Relaxed structures from a DFT study of interstitial O in amorphous In-Ga-Zn oxide (In:Ga:Zn = 2:3:1)

They can include metastable forms and reference structures, such as a clean host or a free molecule. Learned potentials proposed many of the starting structures, and made any amorphous part.

A periodic cell (Ga36In24O103Zn12, charge -2), relaxed in r2SCAN:
175
Lattice="12.9229 0 0 0 12.9229 0 0 0 12.9229" pbc="T T T"
O 7.413 8.407 0.046
Zn 12.595 3.559 0.099
O 3.711 2.24 0.287
O 1.129 4.799 0.336
Ga 2.749 3.896 0.396
O 1.612 7.878 0.545
Zn 5.756 4.544 0.588
O 8.74 2.607 0.699
Zn 1.363 11.392 0.737
Ga 9.438 4.296 0.764
O 8.088 5.577 0.819
Zn 10.51 11.591 0.913
O 6.399 1.083 0.98
Ga 12.167 8.854 0.952
O 5.759 10.877 1.036
Ga 2.88 9.074 1.147
O 10.449 9.617 1.121
O 3.852 12.565 1.136
O 11.867 2.094 1.207
O 4.461 8.253 1.201
Ga 7.08 12.226 1.242
O 3.95 4.834 1.531
O 8.864 12.681 1.616
O 1.357 0.141 1.688
Ga 2.932 1.142 1.728
In 0.961 6.255 1.76
In 6.351 8.989 1.755
O 0.13 10.242 1.81
Ga 7.366 2.365 1.875
O 12.042 7.24 1.851
O 2.223 2.915 2.144
Zn 4.317 6.608 2.1
Ga 12.677 0.761 2.173
O 6.225 3.728 2.256
O 9.817 4.376 2.635
O 8.045 9.933 2.592
O 2.882 10.266 2.58
O 11.412 12.379 2.593
Zn 7.757 5.994 2.713
Ga 9.606 9.052 2.708
Zn 11.289 3.03 2.772
O 12.663 4.553 2.765
O 6.235 7.163 2.83
In 4.565 11.483 2.842
O 2.45 6.863 3.103
In 4.175 3.471 3.221
O 6.47 12.361 3.151
In 11.073 6.056 3.295
O 9.322 7.265 3.315
In 9.577 0.249 3.506
O 3.894 1.253 3.524
Ga 12.382 10.646 3.539
O 7.972 1.88 3.584
Ga 1.035 3.489 3.566
O 0.263 1.791 3.661
O 5.628 9.835 3.866
O 10.754 9.823 3.955
Zn 2.333 9.427 4.169
Zn 7.351 10.775 4.231
O 10.546 1.985 4.382
In 6.144 1.001 4.487
O 2.487 4.238 4.458
O 4.695 5.804 4.491
O 0.474 9.296 4.484
O 7.545 5.219 4.601
In 5.435 7.924 4.646
In 8.953 3.477 4.671
Ga 2.88 6.153 4.748
O 12.449 6.276 4.811
O 5.482 2.998 4.862
O 12.587 11.981 4.877
O 8.797 11.923 4.96
O 10.137 5.189 5.265
O 3.46 8.216 5.299
Ga 5.924 4.688 5.385
In 12.385 1.366 5.511
O 4.862 12.461 5.522
O 0.063 3.552 5.611
In 8.642 6.783 5.61
O 8.547 8.866 5.615
In 3.406 0.98 5.778
O 2.551 10.715 5.79
In 0.258 7.774 5.942
In 10.339 9.897 6.002
Ga 1.035 11.645 6.041
Ga 11.832 4.988 6.122
O 1.408 0.585 6.261
O 7.057 0.765 6.333
O 2.031 6.145 6.376
O 6.477 7.599 6.416
O 8.201 3.373 6.661
O 3.397 2.792 6.796
In 1.761 4.046 6.769
Ga 8.349 12.322 6.781
Ga 3.188 9.283 6.862
O 6.962 10.932 6.904
O 11.806 8.861 7.023
O 5.526 5.038 7.117
Ga 7.411 9.137 7.257
O 9.934 11.416 7.328
Ga 5.229 11.854 7.346
O 12.597 6.066 7.442
O 11.745 1.177 7.471
O 10.973 3.867 7.472
O 1.544 8.561 7.509
Ga 7.411 1.982 7.646
O 8.749 6.131 7.647
O 0.131 11.246 7.61
Ga 9.248 4.373 7.824
O 3.637 0.093 7.863
O 4.452 10.179 7.874
Ga 5.62 6.661 7.999
O 8.775 0.824 8.1
O 3.947 7.571 8.091
O 9.004 9.06 8.222
Zn 1.953 1.079 8.311
Ga 2.252 6.765 8.269
O 0.929 2.768 8.373
In 4.44 3.663 8.445
Ga 0.052 9.554 8.423
Ga 12.109 12.581 8.432
Ga 12.013 2.799 8.583
O 2.591 4.899 8.671
O 6.319 2.777 8.859
O 6.574 8.056 8.916
O 5.949 12.707 8.947
Ga 9.782 10.64 9.076
Ga 12.377 6.088 9.251
In 8.796 7.334 9.419
O 0.657 0.127 9.549
O 11.444 9.775 9.539
O 9.019 3.831 9.569
O 5.328 5.405 9.641
In 4.758 9.03 9.65
Ga 4.301 0.46 9.66
Ga 9.688 0.888 9.687
O 3.427 2.169 9.68
O 1.006 7.021 9.713
O 10.773 12.304 9.652
O 12.394 4.364 9.893
O 1.311 9.886 9.873
O 8.19 11.171 9.887
O 10.893 6.888 9.956
O 11.118 2.036 10.091
In 1.726 3.579 10.276
In 7.065 4.14 10.331
Ga 1.513 11.613 10.5
Ga 7.102 12.617 10.521
O 3.276 12.075 10.562
Zn 10.589 4.013 10.732
O 8.301 1.124 10.847
O 7.979 6.014 10.845
O 3.575 7.684 10.839
Ga 11.086 8.527 10.851
O 9.282 8.738 11.011
Ga 4.297 5.991 11.13
O 5.63 10.213 11.063
O 5.407 0.386 11.339
In 1.586 8.371 11.365
In 12.412 0.761 11.507
O 3.162 4.586 11.546
In 7.7 9.964 11.605
O 0.704 2.455 11.727
O 6.171 3.342 12.012
O 0.552 11.971 12.002
O 12.422 8.589 12.06
In 4.403 11.452 12.296
O 7.624 11.915 12.345
Ga 7.362 6.698 12.411
Ga 5.355 1.78 12.515
O 5.589 6.14 12.453
O 10.757 12.91 12.464
O 10.841 4.414 12.564
O 2.652 10.192 12.596
Zn 9.081 0.876 12.689

A periodic cell (Ga36In24O103Zn12, charge -2), relaxed in HSE06:
175
Lattice="12.9229 0 0 0 12.9229 0 0 0 12.9229" pbc="T T T"
O 7.389 8.401 0.03
Zn 12.596 3.565 0.091
O 3.718 2.239 0.288
Ga 2.761 3.899 0.399
O 1.14 4.79 0.36
O 1.633 7.868 0.517
Zn 5.755 4.529 0.577
O 8.742 2.616 0.717
Ga 9.438 4.301 0.777
O 8.083 5.577 0.822
Zn 1.369 11.397 0.755
Zn 10.516 11.619 0.927
O 6.414 1.078 0.951
Ga 12.15 8.864 0.952
O 5.76 10.871 1.026
Ga 2.892 9.063 1.127
O 10.446 9.634 1.139
O 3.845 12.559 1.116
O 11.895 2.114 1.233
O 4.466 8.243 1.224
Ga 7.076 12.228 1.221
O 3.957 4.831 1.534
O 8.85 12.686 1.62
O 1.36 0.147 1.715
Ga 2.939 1.136 1.729
In 0.968 6.27 1.743
In 6.352 8.984 1.744
O 12.059 7.248 1.849
O 0.115 10.245 1.817
Ga 7.364 2.349 1.876
O 2.239 2.91 2.14
Zn 4.322 6.599 2.13
Ga 12.684 0.773 2.198
O 6.196 3.684 2.237
O 9.84 4.398 2.637
O 8.035 9.914 2.598
O 2.88 10.252 2.564
O 11.397 12.417 2.599
Zn 7.795 6.048 2.718
Ga 9.61 9.068 2.724
Zn 11.311 3.054 2.791
O 12.687 4.581 2.791
O 6.25 7.183 2.847
In 4.561 11.463 2.789
O 2.44 6.847 3.1
O 6.428 12.384 3.133
In 4.181 3.449 3.207
In 11.089 6.072 3.296
O 9.353 7.275 3.302
In 9.575 0.267 3.504
O 3.891 1.255 3.53
Ga 1.062 3.499 3.544
O 7.971 1.887 3.588
Ga 12.397 10.623 3.557
O 0.264 1.821 3.677
O 5.612 9.847 3.85
O 10.752 9.841 3.975
Zn 2.342 9.439 4.174
Zn 7.324 10.817 4.188
O 10.547 1.992 4.384
In 6.137 1.003 4.494
O 2.503 4.231 4.451
O 4.696 5.829 4.483
O 0.482 9.269 4.484
O 7.548 5.216 4.602
In 5.435 7.947 4.646
In 8.956 3.475 4.674
Ga 2.88 6.141 4.74
O 5.481 3.006 4.849
O 12.402 6.301 4.844
O 12.634 11.985 4.842
O 8.761 11.951 4.933
O 10.128 5.177 5.279
O 3.468 8.226 5.301
Ga 5.913 4.7 5.365
In 12.398 1.399 5.519
O 0.065 3.568 5.645
In 8.642 6.742 5.641
O 8.578 8.803 5.645
O 4.866 12.492 5.563
In 3.406 0.985 5.794
O 2.543 10.711 5.799
In 0.267 7.773 5.954
In 10.337 9.852 6.015
Ga 1.04 11.659 6.042
Ga 11.827 4.997 6.14
O 1.413 0.593 6.259
O 7.069 0.775 6.321
O 2.029 6.142 6.365
O 6.465 7.606 6.407
O 8.226 3.362 6.662
O 3.392 2.795 6.795
In 1.763 4.048 6.777
Ga 8.33 12.309 6.761
Ga 3.182 9.279 6.866
O 6.953 10.914 6.905
O 11.82 8.863 7.025
O 5.521 5.042 7.1
Ga 7.412 9.121 7.257
O 9.898 11.382 7.298
Ga 5.219 11.845 7.362
O 11.763 1.183 7.465
O 10.977 3.878 7.495
O 12.608 6.067 7.456
O 1.542 8.56 7.518
Ga 7.422 1.979 7.639
O 0.122 11.254 7.6
O 8.745 6.116 7.668
Ga 9.248 4.361 7.839
O 3.624 0.094 7.88
O 4.433 10.175 7.89
Ga 5.606 6.662 7.982
O 8.766 0.806 8.097
O 3.937 7.564 8.088
O 8.987 9.045 8.245
Zn 1.949 1.078 8.319
Ga 2.245 6.759 8.265
O 0.935 2.77 8.389
In 4.444 3.662 8.429
Ga 0.045 9.568 8.424
Ga 12.12 12.592 8.433
Ga 12.021 2.806 8.592
O 2.591 4.893 8.66
O 6.326 2.793 8.833
O 6.558 8.044 8.903
O 5.942 12.699 8.951
Ga 9.772 10.638 9.058
Ga 12.38 6.085 9.26
In 8.802 7.324 9.429
O 11.428 9.769 9.532
O 0.654 0.118 9.559
O 9.004 3.829 9.581
O 5.315 5.394 9.63
In 4.764 9.014 9.644
O 10.765 12.293 9.616
Ga 4.3 0.458 9.663
Ga 9.687 0.875 9.676
O 3.445 2.179 9.678
O 1.013 7.011 9.72
O 12.387 4.364 9.897
O 1.286 9.89 9.889
O 8.192 11.16 9.891
O 10.898 6.894 9.957
O 11.118 2.021 10.078
In 1.746 3.565 10.273
In 7.049 4.146 10.318
Ga 1.514 11.611 10.518
Ga 7.105 12.604 10.521
O 3.271 12.082 10.57
Zn 10.587 4.001 10.733
O 8.312 1.096 10.845
O 7.959 6.016 10.835
O 3.576 7.682 10.829
Ga 11.079 8.531 10.851
O 9.276 8.719 11.025
Ga 4.293 5.986 11.12
O 5.622 10.198 11.056
O 5.407 0.38 11.335
In 1.581 8.362 11.354
In 12.423 0.767 11.509
O 3.149 4.59 11.545
In 7.692 9.95 11.591
O 0.695 2.461 11.706
O 6.173 3.334 11.992
O 0.568 11.995 12.017
O 12.413 8.594 12.064
In 4.405 11.445 12.279
O 7.616 11.887 12.336
O 5.586 6.125 12.438
Ga 7.353 6.689 12.409
O 10.771 0.008 12.46
Ga 5.356 1.778 12.504
O 10.828 4.404 12.566
O 2.66 10.196 12.597
Zn 9.092 0.893 12.69

A periodic cell (Ga36In24O102Zn12), relaxed in r2SCAN:
174
Lattice="12.9229 0 0 0 12.9229 0 0 0 12.9229" pbc="T T T"
O 3.562 2.297 0.1
Zn 12.573 3.46 0.052
O 7.456 8.406 0.081
Ga 2.874 4.027 0.169
O 1.181 4.599 0.454
O 1.698 7.796 0.53
O 8.701 2.673 0.647
Zn 5.863 4.615 0.571
Zn 1.222 11.323 0.641
Ga 9.496 4.32 0.762
O 8.107 5.576 0.823
Zn 10.468 11.543 0.927
Ga 12.163 8.809 0.978
O 6.344 1.141 1.053
O 4.5 8.329 1.143
O 5.728 10.951 1.073
O 3.83 12.666 1.146
O 11.721 2.119 1.219
Ga 2.876 9.083 1.169
O 10.467 9.583 1.198
O 1.163 0.231 1.295
Ga 7.088 12.282 1.259
Ga 2.734 1.159 1.382
O 3.941 4.884 1.435
O 8.889 12.751 1.596
In 1.03 6.187 1.775
In 6.367 9.059 1.751
Ga 7.374 2.427 1.863
O 12.114 7.189 1.864
O 0.159 10.177 1.855
Zn 4.34 6.677 2.002
Ga 12.562 0.744 2.088
O 6.239 3.803 2.249
O 2.592 2.544 2.598
O 9.88 4.388 2.622
O 8.09 9.934 2.621
O 2.9 10.282 2.585
O 11.401 12.316 2.62
Zn 7.777 6.016 2.713
Zn 11.373 3.062 2.844
O 12.786 4.521 2.818
O 6.251 7.196 2.795
Ga 9.643 9.049 2.81
In 4.535 11.576 2.873
O 2.524 6.9 3.078
O 6.561 12.36 3.142
In 4.233 3.705 3.221
In 11.114 6.044 3.295
O 9.354 7.249 3.359
In 9.603 0.275 3.494
O 0.24 1.741 3.577
O 8.002 1.93 3.563
Ga 12.42 10.635 3.589
Ga 1.111 3.404 3.655
O 5.646 9.893 3.913
O 10.799 9.811 4.079
O 4.275 0.311 4.249
Zn 2.429 9.471 4.205
Zn 7.383 10.81 4.201
O 10.577 1.965 4.4
O 4.756 5.734 4.435
In 6.282 1.007 4.47
O 2.499 4.332 4.459
O 7.568 5.167 4.587
In 5.511 7.941 4.617
O 0.57 9.386 4.639
In 9.006 3.459 4.671
Ga 2.963 6.206 4.735
O 5.436 2.942 4.799
O 12.787 12.029 4.82
O 12.422 6.273 4.855
O 8.664 12.109 4.981
O 10.15 5.144 5.268
O 3.549 8.208 5.294
Ga 5.964 4.62 5.386
In 12.47 1.268 5.472
O 0.103 3.479 5.564
In 8.656 6.721 5.606
O 8.59 8.81 5.646
O 2.752 10.752 5.839
In 0.399 7.712 5.939
In 3.488 0.959 5.975
Ga 11.839 4.916 6.106
Ga 1.145 11.565 6.051
In 10.438 9.651 6.167
O 1.482 0.515 6.423
O 2.108 6.202 6.36
O 6.512 7.545 6.397
O 6.598 0.532 6.483
O 8.103 3.215 6.625
O 3.364 2.826 6.814
In 1.728 4.122 6.773
Ga 8.417 12.225 6.813
Ga 3.313 9.261 6.889
O 7.035 10.867 6.996
O 5.548 4.981 7.102
O 11.897 8.599 7.147
Ga 7.471 9.038 7.29
O 10.007 11.325 7.309
O 11.744 1.108 7.41
O 10.921 3.8 7.427
O 12.773 5.822 7.441
O 1.653 8.562 7.501
O 0.101 11.114 7.527
Ga 7.244 1.852 7.637
O 8.714 6.028 7.636
Ga 5.493 11.75 7.692
Ga 9.173 4.249 7.784
O 4.001 12.915 7.752
O 8.694 0.753 8.024
Ga 5.68 6.614 7.969
O 4.579 10.116 7.955
O 4.026 7.541 8.092
O 9.098 8.998 8.221
O 0.883 2.793 8.336
Ga 2.313 6.781 8.284
Ga 12.129 12.495 8.341
Zn 1.934 1.13 8.364
Ga 11.975 2.735 8.513
In 4.415 3.665 8.453
Ga 0.122 9.463 8.45
O 2.601 4.899 8.661
O 6.253 2.706 8.896
O 6.656 8.005 8.903
Ga 9.845 10.601 9.11
Ga 12.413 6.047 9.215
O 6.079 12.686 9.18
In 8.852 7.247 9.412
O 0.689 0.041 9.457
O 8.994 3.741 9.543
Ga 9.673 0.859 9.613
O 3.355 2.049 9.578
O 5.382 5.384 9.612
O 11.502 9.758 9.568
O 10.804 12.305 9.606
Ga 4.372 0.462 9.732
O 1.013 7.03 9.682
In 4.836 8.964 9.703
O 1.391 9.817 9.847
O 12.39 4.343 9.91
O 10.939 6.861 9.906
O 8.276 11.144 9.935
O 11.104 2.003 10.027
In 1.599 3.614 10.225
In 7.074 4.092 10.337
Ga 1.564 11.551 10.43
O 3.324 12.034 10.514
Zn 10.577 3.968 10.702
Ga 7.196 12.595 10.696
O 3.591 7.672 10.815
Ga 11.125 8.478 10.85
O 8.389 1.104 10.885
O 8.027 5.95 10.859
O 9.315 8.647 11.022
Ga 4.366 6.018 11.071
O 5.673 10.181 11.105
O 5.388 0.385 11.449
In 12.414 0.654 11.393
O 3.13 4.67 11.382
In 1.605 8.34 11.378
In 7.754 9.912 11.607
O 0.666 2.383 11.659
O 0.492 11.827 11.859
O 6.089 3.359 12.006
O 12.442 8.544 12.088
In 4.404 11.427 12.32
O 5.629 6.178 12.416
Ga 7.429 6.713 12.401
O 7.65 11.857 12.402
O 10.867 4.406 12.523
O 10.825 12.873 12.508
Ga 5.312 1.802 12.571
O 2.637 10.199 12.61
Zn 9.252 0.981 12.74
